Relaxed surfaces of LiMgSb (F-43m)

Miller indices refer to the conventional cell with roughly a = 6.6 Å. A slab's termination, or an adsorbate's site, needn't be the most stable one. Unless it was free, the lattice is the bulk crystal's, which may come from another functional.

A (110) slab (8 Li, 8 Mg and 8 Sb atoms), relaxed in RPBE:
24
Lattice="4.7612 0 0 0 13.4667 0 0 0 23.8424" pbc="T T F"
Sb 2.381 1.619 7.014
Li 0 13.451 7.209
Mg 0 3.033 7.483
Mg 2.381 0.071 9.472
Li 2.381 3.264 9.479
Sb 0 5.085 9.462
Sb 0 11.813 9.471
Li 2.381 10.389 9.694
Mg 2.381 6.452 10.001
Li 0 0.119 11.715
Sb 2.381 8.521 11.88
Mg 0 10.248 11.884
Sb 2.381 1.787 11.963
Mg 0 3.515 11.959
Li 0 6.852 12.127
Mg 2.381 13.186 13.842
Li 2.381 3.656 14.148
Sb 0 5.08 14.371
Mg 2.381 6.805 14.371
Li 2.381 9.997 14.364
Sb 0 11.819 14.38
Mg 0 9.767 16.36
Li 0 6.717 16.633
Sb 2.381 8.353 16.829

A (110) slab with N added as an adsorbate (16 Li, 16 Mg, 1 N and 16 Sb atoms, net moment 1 μB), relaxed in RPBE with the first 30 atoms held:
49
Lattice="9.5224 0 0 0 13.4667 0 0 0 23.8424" pbc="T T F"
Sb 2.381 1.619 5.764
Sb 7.142 1.619 5.764
Li 0 13.451 5.959
Li 4.761 13.451 5.959
Mg 0 3.033 6.233
Mg 4.761 3.033 6.233
Mg 2.381 0.071 8.222
Mg 7.142 0.071 8.222
Li 2.381 3.264 8.229
Li 7.142 3.264 8.229
Sb 0 5.085 8.212
Sb 4.761 5.085 8.212
Sb 0 11.813 8.221
Sb 4.761 11.813 8.221
Li 2.381 10.389 8.444
Li 7.142 10.389 8.444
Mg 2.381 6.452 8.751
Mg 7.142 6.452 8.751
Li 0 0.119 10.465
Li 4.761 0.119 10.465
Sb 2.381 8.521 10.63
Sb 7.142 8.521 10.63
Mg 0 10.248 10.634
Mg 4.761 10.248 10.634
Sb 2.381 1.787 10.713
Sb 7.142 1.787 10.713
Mg 0 3.515 10.709
Mg 4.761 3.515 10.709
Li 0 6.852 10.877
Li 4.761 6.852 10.877
Mg 2.381 13.137 12.568
Mg 7.141 13.1 12.572
Li 2.38 3.684 12.899
Li 7.142 3.706 12.894
Li 2.379 10.036 12.961
Sb 0.027 5.14 13.137
Sb 4.734 5.139 13.137
Mg 7.141 6.831 13.119
Mg 2.381 6.947 13.139
Li 7.142 10.016 13.197
Sb 0.016 11.738 13.178
Sb 4.745 11.738 13.178
N 2.38 8.675 14.407
Mg 0.343 9.226 14.732
Mg 4.419 9.226 14.728
Sb 7.141 8.374 15.545
Li 5.113 6.357 15.674
Li 9.161 6.357 15.668
Sb 2.385 7.48 16.253

A (110) slab with N added as an adsorbate (16 Li, 16 Mg, 1 N and 16 Sb atoms, net moment 1 μB), relaxed in RPBE with the first 30 atoms held:
49
Lattice="9.5224 0 0 0 13.4667 0 0 0 23.8424" pbc="T T F"
Sb 2.381 1.619 5.764
Sb 7.142 1.619 5.764
Li 0 13.451 5.959
Li 4.761 13.451 5.959
Mg 0 3.033 6.233
Mg 4.761 3.033 6.233
Mg 2.381 0.071 8.222
Mg 7.142 0.071 8.222
Li 2.381 3.264 8.229
Li 7.142 3.264 8.229
Sb 0 5.085 8.212
Sb 4.761 5.085 8.212
Sb 0 11.813 8.221
Sb 4.761 11.813 8.221
Li 2.381 10.389 8.444
Li 7.142 10.389 8.444
Mg 2.381 6.452 8.751
Mg 7.142 6.452 8.751
Li 0 0.119 10.465
Li 4.761 0.119 10.465
Sb 2.381 8.521 10.63
Sb 7.142 8.521 10.63
Mg 0 10.248 10.634
Mg 4.761 10.248 10.634
Sb 2.381 1.787 10.713
Sb 7.142 1.787 10.713
Mg 0 3.515 10.709
Mg 4.761 3.515 10.709
Li 0 6.852 10.877
Li 4.761 6.852 10.877
N 0.002 10.563 12.799
Mg 2.567 13.459 12.81
Mg 6.943 13.458 12.808
Li 2.371 3.71 12.857
Li 7.152 3.711 12.856
Li 2.076 10.102 12.942
Li 7.456 10.102 12.944
Sb 0 5.101 13.116
Sb 4.761 5.074 13.109
Mg 2.392 6.838 13.13
Mg 7.131 6.837 13.129
Sb 4.755 11.799 13.073
Sb 9.517 12.544 13.5
Mg 0.005 9.534 14.617
Mg 4.763 9.703 14.95
Li 4.765 6.726 15.366
Li 0 6.662 15.467
Sb 2.373 8.373 15.559
Sb 7.155 8.377 15.556

A (110) slab with N added as an adsorbate (16 Li, 16 Mg, 1 N and 16 Sb atoms, net moment 1 μB), relaxed in RPBE with the first 30 atoms held:
49
Lattice="9.5224 0 0 0 13.4667 0 0 0 23.8424" pbc="T T F"
Sb 2.381 1.619 5.764
Sb 7.142 1.619 5.764
Li 0 13.451 5.959
Li 4.761 13.451 5.959
Mg 0 3.033 6.233
Mg 4.761 3.033 6.233
Mg 2.381 0.071 8.222
Mg 7.142 0.071 8.222
Li 2.381 3.264 8.229
Li 7.142 3.264 8.229
Sb 0 5.085 8.212
Sb 4.761 5.085 8.212
Sb 0 11.813 8.221
Sb 4.761 11.813 8.221
Li 2.381 10.389 8.444
Li 7.142 10.389 8.444
Mg 2.381 6.452 8.751
Mg 7.142 6.452 8.751
Li 0 0.119 10.465
Li 4.761 0.119 10.465
Sb 2.381 8.521 10.63
Sb 7.142 8.521 10.63
Mg 0 10.248 10.634
Mg 4.761 10.248 10.634
Sb 2.381 1.787 10.713
Sb 7.142 1.787 10.713
Mg 0 3.515 10.709
Mg 4.761 3.515 10.709
Li 0 6.852 10.877
Li 4.761 6.852 10.877
Mg 2.395 13.254 12.616
Mg 7.146 13.252 12.611
N 0.026 3.939 12.674
Li 1.959 3.669 12.911
Li 7.595 3.683 12.874
Li 2.425 10.111 13.143
Li 7.136 10.104 13.138
Sb 0.01 11.859 13.095
Sb 4.773 11.854 13.111
Sb 4.77 5.064 13.183
Mg 2.618 7.019 13.238
Mg 6.935 7.018 13.2
Sb 9.516 5.784 13.56
Mg 0.021 9.868 15.09
Mg 4.803 10.02 15.285
Li 4.789 6.826 15.471
Sb 7.134 8.525 15.694
Sb 2.455 8.567 15.7
Li 0.08 7.017 16.067

A (110) slab with N added as an adsorbate (16 Li, 16 Mg, 1 N and 16 Sb atoms, net moment 1 μB), relaxed in RPBE with the first 30 atoms held:
49
Lattice="9.5224 0 0 0 13.4667 0 0 0 23.8424" pbc="T T F"
Sb 2.381 1.619 5.764
Sb 7.142 1.619 5.764
Li 0 13.451 5.959
Li 4.761 13.451 5.959
Mg 0 3.033 6.233
Mg 4.761 3.033 6.233
Mg 2.381 0.071 8.222
Mg 7.142 0.071 8.222
Li 2.381 3.264 8.229
Li 7.142 3.264 8.229
Sb 0 5.085 8.212
Sb 4.761 5.085 8.212
Sb 0 11.813 8.221
Sb 4.761 11.813 8.221
Li 2.381 10.389 8.444
Li 7.142 10.389 8.444
Mg 2.381 6.452 8.751
Mg 7.142 6.452 8.751
Li 0 0.119 10.465
Li 4.761 0.119 10.465
Sb 2.381 8.521 10.63
Sb 7.142 8.521 10.63
Mg 0 10.248 10.634
Mg 4.761 10.248 10.634
Sb 2.381 1.787 10.713
Sb 7.142 1.787 10.713
Mg 0 3.515 10.709
Mg 4.761 3.515 10.709
Li 0 6.852 10.877
Li 4.761 6.852 10.877
Mg 7.196 13.161 12.55
Mg 2.412 13.204 12.585
Li 6.903 3.377 13.041
Sb 9.123 5.083 13.013
Sb 4.829 5.115 13.128
Li 7.225 10.047 13.145
Sb 0.05 11.811 13.13
Sb 4.81 11.846 13.103
Mg 7.003 6.98 13.189
Li 2.498 10.021 13.158
Li 2.307 3.935 13.402
Mg 2.51 6.833 13.407
N 1.249 5.377 14.171
Mg 0.107 9.76 15.128
Mg 4.937 9.916 15.199
Li 4.867 6.807 15.49
Li 0.538 6.548 15.552
Sb 7.256 8.4 15.654
Sb 2.565 8.58 15.734

A (110) slab with N added as an adsorbate (16 Li, 16 Mg, 1 N and 16 Sb atoms, net moment 1 μB), relaxed in RPBE with the first 30 atoms held:
49
Lattice="9.5224 0 0 0 13.4667 0 0 0 23.8424" pbc="T T F"
Sb 2.381 1.619 5.764
Sb 7.142 1.619 5.764
Li 0 13.451 5.959
Li 4.761 13.451 5.959
Mg 0 3.033 6.233
Mg 4.761 3.033 6.233
Mg 2.381 0.071 8.222
Mg 7.142 0.071 8.222
Li 2.381 3.264 8.229
Li 7.142 3.264 8.229
Sb 0 5.085 8.212
Sb 4.761 5.085 8.212
Sb 0 11.813 8.221
Sb 4.761 11.813 8.221
Li 2.381 10.389 8.444
Li 7.142 10.389 8.444
Mg 2.381 6.452 8.751
Mg 7.142 6.452 8.751
Li 0 0.119 10.465
Li 4.761 0.119 10.465
Sb 2.381 8.521 10.63
Sb 7.142 8.521 10.63
Mg 0 10.248 10.634
Mg 4.761 10.248 10.634
Sb 2.381 1.787 10.713
Sb 7.142 1.787 10.713
Mg 0 3.515 10.709
Mg 4.761 3.515 10.709
Li 0 6.852 10.877
Li 4.761 6.852 10.877
Li 7.21 3.77 12.814
Mg 6.929 0.178 12.942
Li 2.434 3.699 12.873
Sb 9.111 11.955 12.851
Mg 2.341 13.113 12.945
Li 7.097 10.024 13.005
Sb 0.073 5.129 13.143
Sb 4.844 5.128 13.143
Mg 7.256 6.89 13.141
Sb 4.844 11.857 13.08
Mg 2.477 6.87 13.156
Li 2.507 10.175 13.259
N 1.316 11.666 13.994
Mg 4.926 9.881 15.151
Mg 0.498 10.188 15.176
Li 0.154 6.943 15.331
Li 4.992 6.83 15.37
Sb 7.459 8.682 15.479
Sb 2.613 8.343 15.665

A (110) slab with N added as an adsorbate (16 Li, 16 Mg, 1 N and 16 Sb atoms, net moment 1 μB), relaxed in RPBE with the first 30 atoms held:
49
Lattice="9.5224 0 0 0 13.4667 0 0 0 23.8424" pbc="T T F"
Sb 2.381 1.619 5.764
Sb 7.142 1.619 5.764
Li 0 13.451 5.959
Li 4.761 13.451 5.959
Mg 0 3.033 6.233
Mg 4.761 3.033 6.233
Mg 2.381 0.071 8.222
Mg 7.142 0.071 8.222
Li 2.381 3.264 8.229
Li 7.142 3.264 8.229
Sb 0 5.085 8.212
Sb 4.761 5.085 8.212
Sb 0 11.813 8.221
Sb 4.761 11.813 8.221
Li 2.381 10.389 8.444
Li 7.142 10.389 8.444
Mg 2.381 6.452 8.751
Mg 7.142 6.452 8.751
Li 0 0.119 10.465
Li 4.761 0.119 10.465
Sb 2.381 8.521 10.63
Sb 7.142 8.521 10.63
Mg 0 10.248 10.634
Mg 4.761 10.248 10.634
Sb 2.381 1.787 10.713
Sb 7.142 1.787 10.713
Mg 0 3.515 10.709
Mg 4.761 3.515 10.709
Li 0 6.852 10.877
Li 4.761 6.852 10.877
Mg 2.398 13.13 12.556
Mg 7.115 13.195 12.615
Li 2.369 3.648 12.908
Li 7.098 3.654 12.919
Sb 9.495 5.031 13.122
Sb 4.714 5.148 13.141
Mg 2.271 6.846 13.096
Mg 7.177 6.806 13.114
Li 7.085 10.002 13.083
Sb 9.512 11.855 13.093
Sb 4.763 11.762 13.178
Li 2.557 9.734 13.31
N 1.683 8.305 14.466
Mg 0.084 9.542 14.661
Li 0.36 6.877 15.233
Mg 5.05 9.922 15.394
Li 5.176 6.54 15.486
Sb 7.321 8.318 15.599
Sb 2.858 8.284 16.225

A (110) slab (16 Li, 16 Mg and 16 Sb atoms), relaxed in RPBE with the first 30 atoms held:
48
Lattice="9.5224 0 0 0 13.4667 0 0 0 23.8424" pbc="T T F"
Sb 2.381 1.619 5.764
Sb 7.142 1.619 5.764
Li 0 13.451 5.959
Li 4.761 13.451 5.959
Mg 0 3.033 6.233
Mg 4.761 3.033 6.233
Mg 2.381 0.071 8.222
Mg 7.142 0.071 8.222
Li 2.381 3.264 8.229
Li 7.142 3.264 8.229
Sb 0 5.085 8.212
Sb 4.761 5.085 8.212
Sb 0 11.813 8.221
Sb 4.761 11.813 8.221
Li 2.381 10.389 8.444
Li 7.142 10.389 8.444
Mg 2.381 6.452 8.751
Mg 7.142 6.452 8.751
Li 0 0.119 10.465
Li 4.761 0.119 10.465
Sb 2.381 8.521 10.63
Sb 7.142 8.521 10.63
Mg 0 10.248 10.634
Mg 4.761 10.248 10.634
Sb 2.381 1.787 10.713
Sb 7.142 1.787 10.713
Mg 0 3.515 10.709
Mg 4.761 3.515 10.709
Li 0 6.852 10.877
Li 4.761 6.852 10.877
Mg 2.381 13.19 12.597
Mg 7.142 13.194 12.603
Li 2.38 3.653 12.898
Li 7.141 3.654 12.898
Sb -0.001 5.079 13.12
Sb 4.761 5.079 13.12
Mg 2.38 6.805 13.122
Mg 7.142 6.806 13.12
Li 2.381 9.993 13.122
Li 7.142 9.998 13.116
Sb 0 11.818 13.13
Sb 4.762 11.818 13.13
Mg 0 9.768 15.113
Mg 4.761 9.768 15.113
Li 4.764 6.718 15.385
Li 9.519 6.718 15.385
Sb 2.38 8.349 15.582
Sb 7.142 8.353 15.576

A (111) slab (4 Li, 4 Mg and 4 Sb atoms), relaxed in r2SCAN with the first 6 atoms held:
12
Lattice="4.6902 0 0 -2.3451 4.0619 0 0 0 27.7235" pbc="T T F"
Mg 2.345 1.354 10.99
Sb 0 0 11.947
Li 0 2.708 12.904
Mg 0 0 14.819
Sb 0 2.708 15.777
Li 2.345 1.354 16.734
Mg 0 2.708 7.464
Sb 2.345 1.354 7.983
Li 0 0 9.193
Mg 0 2.708 18.719
Sb 2.345 1.354 19.606
Li 0 0 20.419

A (110) slab (7 Li, 7 Mg and 7 Sb atoms), relaxed in r2SCAN:
21
Lattice="4.6902 0 0 0 6.633 0 0 0 28.3907" pbc="T T F"
Li 0 0.043 7.147
Sb 2.345 1.623 7.065
Mg 0 2.986 7.576
Mg 2.345 0.092 9.453
Li 2.345 3.349 9.518
Sb 0 5.028 9.49
Li 0 0.041 11.857
Sb 2.345 1.686 11.857
Mg 0 3.345 11.85
Mg 2.345 0.035 14.195
Li 2.345 3.344 14.195
Sb 0 5.005 14.195
Li 0 0.041 16.533
Sb 2.345 1.686 16.533
Mg 0 3.345 16.541
Mg 2.345 0.092 18.938
Li 2.345 3.349 18.873
Sb 0 5.028 18.901
Mg 0 2.986 20.815
Li 0 0.043 21.244
Sb 2.345 1.623 21.326

A (331) slab (10 Li, 10 Mg and 10 Sb atoms), relaxed in r2SCAN with the first 12 atoms held:
30
Lattice="4.6902 0 0 2.3451 10.2221 0 0 0 28.7763" pbc="T T F"
Mg 4.69 4.304 11.725
Sb 2.345 2.69 12.106
Li 4.69 1.076 12.486
Mg 2.345 8.07 13.247
Sb 4.69 6.456 13.627
Li 2.345 4.842 14.008
Mg 2.345 1.614 14.769
Sb 0 0 15.149
Li 4.69 8.608 15.529
Mg 4.69 5.38 16.29
Sb 2.345 3.766 16.671
Li 4.69 2.152 17.051
Sb 2.345 1.538 7.417
Mg 4.69 3.017 7.493
Li 4.69 0.058 7.891
Sb 4.69 5.371 8.995
Mg 2.345 6.799 9.119
Li 2.345 3.646 9.451
Mg 2.345 0.609 10.12
Sb 2.345 9.173 10.517
Li 4.69 7.61 11.062
Mg 2.345 9.177 17.874
Sb 4.69 7.543 18.196
Li 2.345 5.891 18.599
Mg 2.345 2.697 19.372
Sb 4.69 1.06 19.723
Li 4.69 9.843 19.965
Mg 4.69 5.977 20.563
Sb 2.345 4.762 21.334
Li 4.69 3.111 21.622

A (211) slab (20 Li, 20 Mg and 20 Sb atoms), relaxed in r2SCAN with the first 18 atoms held:
60
Lattice="9.3805 0 0 4.6902 11.4887 0 0 0 27.8595" pbc="T T F"
Li 4.69 3.83 12.576
Li 9.38 3.83 12.576
Sb 4.69 6.702 12.576
Sb 9.38 6.702 12.576
Mg 4.69 9.574 12.576
Mg 9.38 9.574 12.576
Mg 2.345 1.915 13.93
Mg 7.035 1.915 13.93
Li 7.035 7.659 13.93
Li 11.726 7.659 13.93
Sb 7.035 10.531 13.93
Sb 11.726 10.531 13.93
Li 0 0 15.284
Li 4.69 0 15.284
Sb 4.69 2.872 15.284
Sb 9.38 2.872 15.284
Mg 4.69 5.744 15.284
Mg 9.38 5.744 15.284
Sb 9.38 2.862 7.05
Li 9.38 0.29 7.257
Mg 9.38 5.546 7.5
Li 2.224 3.815 8.417
Li 7.156 3.815 8.417
Sb 7.005 6.608 8.428
Sb 11.756 6.608 8.428
Mg 7.051 9.238 9.034
Mg 11.709 9.238 9.034
Mg 9.38 2.039 9.703
Li 4.69 7.272 9.661
Li 9.38 7.443 9.829
Sb 4.69 10.552 9.782
Sb 9.38 10.531 9.851
Mg 4.69 1.734 10.371
Mg 7.046 5.792 11.15
Mg 11.715 5.792 11.15
Sb 2.333 2.887 11.207
Sb 7.048 2.887 11.207
Li 2.247 0.039 11.26
Li 7.134 0.039 11.26
Li 2.353 3.724 16.687
Li 7.027 3.724 16.687
Sb 7.062 6.726 16.669
Sb 11.699 6.726 16.669
Mg 7.095 9.621 16.657
Mg 11.666 9.621 16.657
Li 4.69 7.705 17.688
Li 9.38 7.814 17.835
Mg 4.69 1.999 18.018
Sb 9.38 10.543 18.039
Sb 4.69 10.619 18.061
Mg 9.38 2.167 18.165
Li 2.441 0.198 19.141
Li 6.94 0.198 19.141
Mg 2.842 5.553 19.204
Mg 6.539 5.553 19.204
Sb 2.375 2.87 19.438
Sb 7.005 2.87 19.438
Mg 4.69 9.01 20.239
Li 4.69 3.574 20.833
Sb 4.69 6.515 21.046
